Relaxed crystal structures

Fe3GeSi3 (Pmma), relaxed in r2SCAN:
{"group": "Pmma", "cell": {"a": 5.456, "b": 2.729, "c": 10.716}, "sites": [["Fe", "2a", 0, 0, 0], ["Fe", "4i", 0.0006, 0, 0.2566], ["Si", "2f", 0.25, 0.5, 0.1273], ["Si", "2f", 0.25, 0.5, 0.8734], ["Si", "2f", 0.25, 0.5, 0.3789], ["Ge", "2f", 0.25, 0.5, 0.6036]]}

Fe3AlGeSi2 (Pmma), relaxed in r2SCAN:
{"group": "Pmma", "cell": {"a": 5.463, "b": 2.749, "c": 10.984}, "sites": [["Fe", "2a", 0, 0, 0], ["Fe", "4i", -0.0054, 0, 0.2453], ["Si", "2f", 0.25, 0.5, 0.1288], ["Si", "2f", 0.25, 0.5, 0.8756], ["Al", "2f", 0.25, 0.5, 0.3821], ["Ge", "2f", 0.25, 0.5, 0.6137]]}

Fe3AlSi2P (Pmma), relaxed in r2SCAN:
{"group": "Pmma", "cell": {"a": 5.399, "b": 2.737, "c": 10.664}, "sites": [["Fe", "2a", 0, 0, 0], ["Fe", "4i", -0.0107, 0, 0.2581], ["Si", "2f", 0.25, 0.5, 0.131], ["Si", "2f", 0.25, 0.5, 0.8753], ["Al", "2f", 0.25, 0.5, 0.3963], ["P", "2f", 0.25, 0.5, 0.6215]]}
